Relaxed structures: amorphous Zn31In24Sn23Ga22 oxide

A learned potential made each cell by melting and quenching, and DFT then relaxed it at 0 K.

A cell of the glass, with its volume free (Ga9In9O57Sn9Zn12), relaxed in r2SCAN+rVV10:
96
Lattice="10.574 0 0 0 10.574 0 0 0 10.574" pbc="T T T"
In 2.217 8.113 0.012
O 9.356 8.915 0.036
O 6.622 9.453 0.041
O 5.463 1.823 0.289
In 4.645 5.653 0.292
O 8.297 3.079 0.423
O 0.283 3.976 0.448
O 10.465 1.222 0.76
Zn 9.892 5.619 0.91
O 2.619 1.461 0.993
In 7.697 7.759 1.062
O 5.704 7.155 1.173
O 4.067 9.582 1.286
Sn 5.856 0.169 1.385
Sn 10.022 9.995 1.503
Sn 4.098 2.818 1.559
O 5.379 4.374 1.815
O 3.042 7.005 1.781
O 1.344 9.231 1.813
O 7.669 0.768 2.106
In 0.99 2.544 2.068
Ga 8.23 2.533 2.171
Ga 2.773 10.56 2.237
O 10.525 6.557 2.468
O 2.601 3.716 2.643
Sn 4.678 8.083 2.618
O 8.769 8.702 2.567
O 4.658 1.212 2.823
O 7.833 6.229 2.789
O 9.838 3.092 2.984
O 6.148 9.502 3.041
Sn 1.596 7.412 3.174
O 9.802 0.239 3.381
Sn 6.263 5.172 3.463
O 1.895 0.95 3.567
O 7.435 3.474 3.647
Ga 9.234 7.109 3.81
O 3.142 8.849 3.798
Ga 8.052 10.034 3.754
O 5.255 6.867 4.075
Ga 9.131 3.945 4.439
O 4.63 4.059 4.368
Ga 2.772 4.386 4.374
O 0.375 8.254 4.544
Zn 5.61 0.441 4.569
O 2.114 6.059 4.587
In 0.601 10.367 4.841
O 9.653 5.622 4.962
O 8.192 8.338 5.002
O 7.476 0.703 5.077
Zn 2.938 1.539 5.163
O 1.959 3.134 5.448
O 6.725 5.302 5.521
Ga 3.573 8.953 5.645
O 5.354 9.312 5.717
O 4.747 1.694 5.897
In 6.525 7.412 5.874
O 9.506 3.101 6.095
Sn 5.495 3.773 6.129
O 2.376 10.371 6.113
Zn 1.184 6.642 6.284
O 9.897 0.238 6.449
Zn 9.278 8.931 6.52
Sn 8.323 1.492 6.786
O 2.854 7.71 6.761
Zn 9.513 4.98 6.881
Zn 0.961 3.116 7.047
O 6.937 3.043 7.23
O 4.112 4.71 7.2
O 0.233 8.061 7.351
O 0.863 5.082 7.54
Ga 4.722 0.757 7.565
O 8.496 6.273 7.662
Zn 1.765 9.238 7.728
Zn 4.056 6.613 7.762
O 5.901 7.268 7.949
O 6.568 0.68 8.067
O 8.14 8.922 8.065
O 4.401 9.678 8.315
O 3.609 1.857 8.459
Sn 6.314 9.239 8.645
O 8.812 1.981 8.696
Zn 4.144 3.61 8.795
Zn 7.137 5.747 8.821
O 0.98 2.593 8.9
In 9.605 7.55 9.021
In 6.922 2.566 9.474
O 5.88 4.476 9.465
O 3.28 6.548 9.544
O 1.752 9.808 9.517
Zn 2.2 1.121 9.602
In 1.554 4.893 9.556
Ga 9.977 2.527 10.038
O 0.646 6.706 10.19
O 8.373 6.272 10.372
O 3.315 3.994 10.535

A cell of the glass, with its volume free (Ga8In10O57Sn9Zn12), relaxed in r2SCAN+rVV10:
96
Lattice="10.6392 0 0 0 10.6392 0 0 0 10.6392" pbc="T T T"
O 2.077 2.082 0
O 5.371 2.587 0.105
O 10.139 7.128 0.139
O 7.176 6.031 0.372
Zn 0.971 8.456 0.487
O 8.213 3.366 0.563
In 0.113 2.446 0.75
In 9.236 5.291 0.864
In 5.912 0.629 1.022
In 3.365 3.355 1.091
O 2.243 10.002 1.069
O 10.231 9.663 1.176
Ga 8.567 8.934 1.284
Ga 6.546 3.655 1.371
O 4.927 4.432 1.918
O 7.602 10.384 1.965
Ga 6.8 6.502 2.158
O 4.942 9.87 2.269
O 9.942 1.44 2.402
O 1.321 3.244 2.449
O 3.928 1.773 2.556
O 6.609 2.17 2.591
O 7.492 4.859 2.583
O 8.239 7.674 2.633
O 10.114 5.534 2.744
Sn 3.169 10.603 2.797
Ga 0.017 10.109 2.904
O 2.602 6.398 3.131
O 5.411 7.016 3.115
Zn 1.281 5.037 3.307
Sn 8.103 1.057 3.396
Zn 4.258 5.5 3.404
O 0.498 8.396 3.455
O 1.415 0.468 3.647
Zn 5.398 8.791 3.776
Sn 9.691 7.042 4.011
Sn 0.447 2.213 4.057
In 5.142 2.374 4.282
Zn 7.926 4.284 4.291
O 9.459 10.478 4.335
O 9.052 2.601 4.515
O 3.441 9.468 4.563
In 2.129 7.674 4.693
O 4.164 4.17 4.783
O 6.666 0.833 4.865
O 1.102 3.729 5.141
O 0.564 6.325 5.138
O 8.633 5.716 5.361
O 3.303 1.584 5.484
O 6.618 3.514 5.523
O 6.041 8.353 5.536
O 9.123 8.246 5.63
O 0.363 1.073 6.229
In 2.964 3.581 6.311
Sn 10.033 9.888 6.306
Zn 6.457 10.135 6.31
In 8.016 2.221 6.42
O 1.334 9.091 6.421
In 10.529 4.974 6.547
O 2.931 6.6 6.462
In 7.575 7.169 6.48
Sn 3.047 10.55 6.525
Zn 4.665 7.374 6.557
O 8.315 0.226 7.061
Zn 5.891 4.333 7.166
O 5.038 0.427 7.353
O 9.59 3.274 7.365
O 3.655 8.874 7.49
O 5.937 6.216 7.585
Ga 2.042 7.734 7.745
O 1.518 3.758 7.827
O 4.361 3.325 7.883
Sn 0.5 2.038 8.023
O 6.754 8.822 8.043
O 0.601 6.418 8.066
O 6.99 2.903 8.176
O 2.078 0.629 8.306
O 9.786 9.188 8.325
O 8.431 6.529 8.364
Sn 5.37 1.838 8.817
Zn 4.909 9.378 8.883
Ga 8.083 9.983 8.859
Ga 9.931 7.421 8.984
Zn 1.389 4.991 9.418
Sn 6.774 7.133 9.395
Zn 8.323 2.482 9.536
O 10.028 1.448 9.557
O 2.135 8.042 9.611
O 7.074 0.707 9.701
O 4.423 0.279 9.994
O 5.027 7.785 10.046
Ga 2.569 0.379 10.15
O 10.561 4.207 10.335
O 7.837 8.693 10.29
Zn 3.508 6.789 10.433
O 2.835 5.094 10.622

A cell of the glass, with its volume free (Ga9In9O58Sn9Zn13), relaxed in r2SCAN+rVV10:
98
Lattice="10.5986 0 0 0 10.5986 0 0 0 10.5986" pbc="T T T"
O 6.514 6.505 0.162
In 0.198 8.957 0.39
O 9.337 4.853 0.489
Zn 7.332 0.63 0.591
O 5.439 1.434 0.801
O 8.1 2.428 0.76
O 3.926 6.971 0.801
Zn 7.716 7.964 1.087
O 4.49 4.217 1.177
Ga 0.487 5.247 1.216
In 3.757 0.272 1.258
O 0.881 7.14 1.401
O 2.195 9.503 1.403
O 2.42 1.939 1.544
O 10.14 10.392 1.71
Sn 5.503 5.849 1.843
Ga 2.591 7.776 1.799
Sn 8.688 3.673 2.201
Zn 0.576 1.219 2.442
O 9.03 7.98 2.435
O 1.883 4.959 2.538
O 7.385 10.378 2.487
O 10.569 3.022 2.625
O 7.149 4.95 2.59
O 6.257 7.546 2.607
Sn 3.239 3.494 2.675
O 4.769 10.201 3.036
O 9.921 5.375 3.078
Ga 9.136 9.753 3.2
Zn 8.177 6.466 3.367
In 6.338 1.278 3.531
Zn 0.338 7.08 3.499
O 4.486 5.268 3.604
O 2.871 7.831 3.598
Ga 6.29 9.042 3.628
O 7.95 2.557 3.71
O 4.833 2.681 3.717
Ga 0.709 4.283 4.065
O 10.203 0.556 4.244
Ga 3.594 9.369 4.316
O 2.236 3.126 4.436
O 2.441 0.17 4.515
O 10.372 8.568 4.558
O 7.845 9.315 4.655
Zn 3.241 6.313 4.75
Zn 9.198 2.011 5.038
O 1.327 5.942 4.964
Sn 5.266 4.091 5.126
O 5.105 8.674 5.12
O 7.881 6.564 5.259
O 10.057 3.858 5.54
Sn 0.824 10.068 5.489
O 6.374 0.884 5.614
Zn 2.953 1.676 5.748
O 7.027 3.897 6.026
Sn 8.824 8.257 6.028
O 4.318 5.502 6.274
O 2 8.552 6.285
O 4.401 2.825 6.524
Sn 8.456 5.238 6.679
O 1.126 1.315 6.783
In 5.707 9.776 6.781
O 10.031 9.7 6.912
In 1.261 6.534 6.986
O 9.823 6.789 6.991
O 9.132 1.795 7.078
O 3.664 0.075 7.174
In 6.989 2.068 7.25
Sn 0.247 3.169 7.309
O 1.827 4.387 7.423
O 7.498 8.839 7.443
Ga 3.599 3.97 7.74
Zn 5.46 6.282 7.737
O 7.316 6.076 8.084
O 4.778 8.1 8.07
O 9.498 4.379 8.187
In 2.699 9.02 8.236
Sn 10.317 0.495 8.346
O 6.095 0.574 8.419
Ga 4.312 0.81 8.757
O 2.064 7.112 8.809
O 7.02 3.264 8.953
O 4.475 4.986 9.007
Ga 8.05 9.147 9.148
O 0.241 2.277 9.228
O 3.564 2.454 9.201
O 1.037 9.918 9.283
O 8.808 0.16 9.573
Zn 8.887 3.23 9.762
Zn 8.312 6.02 9.762
Zn 2.913 5.784 9.94
O 3.906 9.964 9.912
O 9.136 7.888 10.025
In 5.163 8.159 10.094
In 5.458 3.217 10.237
Zn 1.853 2.699 10.322
O 1.563 4.571 10.471
O 6.801 9.312 10.55

A cell of the glass, with its volume free (Ga8In10O57Sn9Zn12), relaxed in r2SCAN+rVV10:
96
Lattice="10.6688 0 0 0 10.6688 0 0 0 10.6688" pbc="T T T"
O 8.076 0.818 0.168
O 6.883 8.277 0.489
O 5.543 10.637 0.48
O 10.07 3.132 0.575
O 6.625 5.634 0.725
O 5.344 2.67 0.793
Ga 0.184 7.822 0.84
O 2.936 1.331 0.89
Zn 9.577 10.386 0.988
O 0.985 6.152 1.064
Zn 5.241 7.03 1.188
O 3.426 4.853 1.415
O 3.673 8.262 1.546
In 6.835 1.369 1.74
O 9.073 6.986 1.655
Sn 3.556 2.958 1.881
O 0.906 9.271 1.859
Zn 4.998 9.625 2.109
Ga 7.771 8.165 2.264
In 1.563 0.698 2.45
O 10.18 1.041 2.465
In 9.898 3.101 2.647
O 8.591 9.754 2.632
O 1.689 2.929 2.676
O 7.798 2.872 2.833
In 1.678 5.356 2.859
O 6.095 7.962 2.931
O 6.061 0.229 3.27
In 2.431 8.606 3.253
O 3.351 10.571 3.298
O 10.463 4.789 3.6
O 4.373 2.513 3.68
Sn 9.467 0.045 4.169
O 1.399 7.078 4.209
O 3.229 5.261 4.316
O 6.054 4.729 4.55
O 0.796 10.501 4.486
Sn 4.725 0.699 4.684
Ga 4.381 3.98 4.794
O 3.892 8.19 4.76
Zn 5.875 8.348 4.805
In 7.561 3.272 4.912
O 9.215 1.902 4.998
Zn 10.633 5.295 5.398
O 7.274 7.239 5.64
O 8.506 9.825 5.614
Sn 2.878 6.75 5.711
O 6.108 1.922 5.849
O 5.594 9.964 5.909
Ga 1.446 0.622 6.019
O 3.283 0.563 6.144
Ga 6.299 5.796 6.066
O 1.027 2.431 6.186
O 9.202 4.31 6.273
O 3.882 3.538 6.523
O 1.455 5.509 6.572
Ga 9.909 2.601 6.736
Zn 8.509 8.122 6.751
O 4.731 6.375 6.872
In 7.237 0.227 6.958
O 6.823 4.266 7.006
O 2.559 8 7.248
In 3.902 9.575 7.336
O 10.221 7.815 7.494
In 2.022 3.666 7.611
O 0.765 10.607 7.577
O 8.637 1.646 7.729
Sn 5.427 3.018 7.655
Zn 8.382 4.868 8.129
Zn 1.177 6.891 8.203
O 8.219 9.613 8.342
O 5.56 8.978 8.431
O 5.675 1.249 8.522
Ga 5.407 7.143 8.506
O 10.618 3.157 8.571
O 7.166 6.562 8.64
Sn 10.276 9.376 8.751
O 2.955 2.252 8.962
Zn 1.583 0.892 9.119
O 1.924 5.164 9.119
O 4.978 4.212 9.229
O 3.167 10.214 9.315
O 9.51 5.805 9.477
O 7.721 3.49 9.567
Sn 9.187 2.074 9.685
O 1.151 8.202 9.795
Zn 6.853 9.743 9.836
O 10.555 0.458 9.982
Sn 4.295 1.062 10.035
O 4.29 6.986 9.965
Zn 3.522 5.233 10.15
In 0.326 4.692 10.33
Zn 3.006 8.501 10.355
Ga 6.291 4.073 10.547
Sn 8.105 6.819 10.462
O 9.43 8.651 10.49

A cell of the glass, with its volume free (Ga9In9O57Sn9Zn12), relaxed in r2SCAN+rVV10:
96
Lattice="10.5733 0 0 0 10.5733 0 0 0 10.5733" pbc="T T T"
O 5.968 0.401 0.05
Sn 8.099 7.542 0.015
In 10.144 9.877 0.042
O 3.804 3.091 0.114
O 9.12 1.24 0.19
O 6.581 3.106 0.252
Zn 0.388 4.848 0.363
O 0.769 2.842 0.548
Zn 3.159 7.199 0.527
O 6.529 8.323 0.864
O 2.95 0.297 1.133
In 4.995 4.656 1.173
O 9.338 8.392 1.3
In 2.562 2.329 1.693
Ga 10.18 1.847 1.759
Sn 6.278 10.054 1.812
O 4.31 6.495 1.904
O 1.796 7.707 1.926
O 0.008 10.55 2.114
Zn 10.479 7.138 2.157
Zn 2.004 9.583 2.239
Zn 7.068 2.651 2.273
O 0.356 5.28 2.259
O 8.907 2.837 2.618
O 3.283 4.156 2.59
O 4.653 9.172 2.555
O 5.951 1.188 2.91
O 6.07 4.205 2.887
O 0.908 2.412 3.179
In 2.251 5.911 3.158
Ga 4.916 7.516 3.34
O 7.705 9.999 3.261
O 3.407 1.614 3.592
Sn 9.549 9.661 3.762
In 10.148 4.041 3.881
Zn 4.128 10.457 3.878
O 10.319 7.9 3.98
O 2.165 10.016 4.116
In 4.455 3.301 4.184
O 6.448 7.101 4.233
Zn 6.96 5.219 4.43
O 3.397 7.149 4.464
Zn 6.7 0.464 4.763
Sn 1.7 1.45 4.836
O 1 5.465 4.849
O 10.413 0.44 4.921
O 8.792 5.187 4.908
O 5.303 9.576 5.226
Zn 1.974 8.599 5.34
O 5.771 4.075 5.525
Zn 9.973 6.649 5.519
O 2.803 3.21 5.572
O 7.776 1.863 5.687
O 8.451 9.476 5.811
O 0.15 2.782 5.882
In 6.816 8.067 6.117
O 5.125 1.396 6.229
Ga 9.471 1.426 6.184
Zn 3.921 6.74 6.272
O 2.508 0.635 6.54
In 1.401 4.412 6.595
O 0.62 8.084 6.608
Sn 6.426 2.788 6.899
O 5.642 6.546 6.933
O 3.162 8.478 6.986
Sn 4.293 10.166 6.956
O 8.629 7.188 7.11
Zn 3.412 2.283 7.262
Sn 9.598 9.044 7.493
O 2.836 5.769 7.591
O 9.812 0.555 7.771
O 0.193 5.667 7.763
O 5.981 9.368 7.773
O 7.281 4.361 7.859
O 4.87 3.313 8.26
O 2.003 3.249 8.373
Ga 5.839 5.528 8.414
Sn 8.904 5.468 8.414
Sn 1.653 7.304 8.386
O 6.988 1.572 8.579
O 4.04 0.664 8.829
O 9.414 3.459 9.039
In 0.424 2.061 9.091
O 0.045 8.31 9.141
Ga 6.784 10.297 9.088
Ga 3.118 4.53 9.249
O 7.212 6.429 9.27
O 8.33 9.285 9.332
O 1.142 0.248 9.664
O 2.874 8.446 9.687
Ga 5.165 2.082 9.792
O 4.635 5.523 9.817
Ga 8.06 2.502 9.863
Ga 2.877 10.288 9.958
O 1.934 5.792 10.091
O 9.408 5.948 10.363

A cell of the glass, with its volume free (Ga9In9O57Sn9Zn12), relaxed in r2SCAN+rVV10:
96
Lattice="10.6362 0 0 0 10.6362 0 0 0 10.6362" pbc="T T T"
O 1.619 3.699 0.141
In 7.21 10.475 0.298
Ga 0.805 8.544 0.404
O 9.194 3.591 0.54
O 4.356 5.379 0.529
O 7.023 5.811 0.626
In 3.981 9.885 0.563
In 0.676 5.397 0.856
Ga 3.416 6.917 1.111
O 3.216 1.33 1.308
O 6.019 2.76 1.324
Sn 8.523 7.202 1.263
O 2.076 9.461 1.31
Sn 1.363 2.08 1.401
O 10.147 8.434 1.725
O 5.684 10.591 1.839
O 8.45 0.236 1.894
Sn 5.621 4.669 1.933
O 9.693 5.735 2.236
O 4.2 8.248 2.281
Ga 9.059 3.924 2.361
O 2.151 6.185 2.423
Sn 4.746 1.706 2.599
O 0.634 3.593 2.563
Ga 9.885 10.016 2.602
O 0.64 0.65 2.811
O 7.55 7.953 2.835
O 4.101 3.577 2.984
Zn 5.878 8.997 3.011
O 7.365 4.551 3.133
Zn 2.357 10.031 3.126
O 5.153 6.007 3.402
Zn 7.621 0.93 3.478
O 8.955 2.487 3.522
Zn 7.024 6.363 3.831
O 3.981 0.344 3.907
Zn 3.42 7.221 3.869
In 1.405 4.969 3.965
O 6.103 1.938 4.2
O 9.51 9.967 4.463
O 2.227 8.689 4.599
Zn 4.604 4.413 4.673
O 6.643 9.98 4.674
In 10.364 1.464 4.758
Zn 7.638 3.329 4.918
O 3.132 5.636 5.118
Ga 5.312 0.6 5.342
O 1.726 1.067 5.273
O 0.649 3.343 5.433
O 0.508 6.053 5.515
O 7.002 7.286 5.524
Sn 8.161 8.938 5.609
O 8.505 1.705 5.845
Ga 2.442 10.073 5.821
O 6.194 4.495 5.952
O 8.689 4.759 5.977
O 3.923 2.988 6.062
Zn 0.735 7.882 6.236
Ga 2.154 2.543 6.351
O 4.147 10.317 6.513
Ga 7.381 5.869 6.629
O 9.437 7.783 6.735
Sn 10.498 4.645 6.785
Ga 2.934 5.742 6.954
O 1.059 9.708 6.978
O 6.025 1.548 7.114
O 2.213 7.301 7.428
Sn 5.286 3.549 7.492
O 1.848 4.307 7.52
O 7.789 9.714 7.47
Sn 8.002 1.054 7.629
O 4.482 5.426 7.933
O 2.132 1.639 8.016
O 9.959 1.201 8.094
In 4.144 0.652 8.328
O 7.387 6.488 8.385
O 9.838 4.031 8.528
Sn 0.893 0.115 8.697
In 8.874 8.145 8.737
O 4.299 2.675 9.038
O 6.594 3.986 9.003
Zn 2.841 8.037 8.978
Zn 2.443 3.328 9.163
O 2.732 9.981 9.307
O 10.584 9.148 9.522
O 7.775 1.435 9.612
In 5.573 6.232 9.604
In 8.366 4.884 9.717
Zn 9.709 2.285 9.814
O 5.381 0.217 9.909
Zn 6 2.381 10.107
O 4.37 7.881 10.189
O 9.642 6.543 10.257
O 0.501 1.126 10.516
O 7.744 8.532 10.491
O 1.824 7.022 10.591
